Relaxed structures: In0.3125Ga0.6875As0.75Sb0.25/In0.5625Al0.4375As on InP(001)

Each layer is strained to the substrate's lattice, and an alloy is one quasirandom cell.

A superlattice of the two layers (Al11As42Ga15In22Sb6), relaxed in r2SCAN:
96
Lattice="8.3226 0 0 0 8.3226 0 0 0 35.4789" pbc="T T T"
Ga 4.183 8.307 0.647
Ga 0.048 4.195 0.665
Ga 4.113 4.163 0.651
In 8.278 8.279 0.679
As 2.194 0.017 2.036
As 2.092 4.133 2.05
Sb 6.226 4.245 2.202
As 6.101 8.233 2.166
In 2.202 6.26 3.583
In 2.127 2.044 3.672
Ga 6.092 6.364 3.721
In 6.2 1.96 3.774
As 0.028 1.893 5.24
Sb 8.256 6.389 5.152
As 4.206 6.296 5.285
As 4.138 2.048 5.365
In 8.311 4.074 6.616
Ga 4.174 4.187 6.599
Ga 0.008 0.049 6.848
Ga 4.158 0.001 6.785
As 2.093 0.009 8.203
As 6.233 0.018 8.217
Sb 2.178 4.17 8.25
Sb 6.144 4.157 8.269
Ga 2.121 1.974 9.688
Ga 6.204 1.983 9.708
Ga 6.218 6.349 9.692
Ga 2.107 6.364 9.675
As 0.004 2.099 11.016
As 0.014 6.23 11.002
As 4.159 2.005 11.1
As 4.148 6.317 11.091
Ga 0.068 4.173 12.365
Ga 4.097 4.152 12.358
Ga 4.164 0.006 12.547
In 8.299 8.313 12.604
As 2.096 4.135 13.776
Sb 6.228 4.215 13.877
As 2.204 0.025 13.98
As 6.096 8.272 14.057
In 2.215 6.185 15.408
In 2.129 2.135 15.51
Ga 6.095 6.288 15.463
In 6.205 2.047 15.613
Sb 8.233 6.276 16.915
As 0.034 2.056 17.076
As 4.249 6.138 17.065
As 4.138 2.184 17.201
In 8.286 4.132 18.621
Al 4.2 4.194 18.589
In 4.176 8.287 18.611
In 8.313 0.034 18.708
As 2.186 4.274 20.008
As 6.135 4.152 20.124
As 2.108 8.232 20.21
As 6.217 0.013 20.277
Al 2.098 6.184 21.539
Al 6.229 6.194 21.53
Al 6.212 2.133 21.56
In 2.118 2.154 21.569
As 4.168 6.132 22.9
As 8.32 6.124 22.871
As 4.281 2.183 23.047
As 8.214 2.19 22.983
Al 4.196 4.201 24.423
Al 8.29 4.193 24.402
In 4.197 8.276 24.414
In 8.285 8.285 24.399
As 2.079 4.169 25.708
As 6.247 4.28 25.822
As 2.084 0.003 25.913
As 6.235 8.218 26.028
In 2.102 2.147 27.386
In 6.228 2.143 27.38
In 2.1 6.186 27.39
Al 6.231 6.188 27.382
As 8.213 6.209 28.801
As 0.001 2.094 28.921
As 4.28 6.121 28.878
As 4.168 2.189 28.994
Al 4.195 4.192 30.402
In 8.285 4.193 30.447
In 4.209 8.282 30.393
In 8.272 8.273 30.4
As 2.196 4.273 31.823
As 6.119 4.164 31.943
As 2.08 8.204 31.901
As 6.241 8.317 32.06
In 2.104 2.096 33.299
Al 6.216 2.119 33.339
Al 2.117 6.216 33.311
Al 6.208 6.199 33.348
As 0.016 6.133 34.625
As 8.228 2.181 34.739
As 4.148 6.236 34.736
As 4.254 2.075 34.801
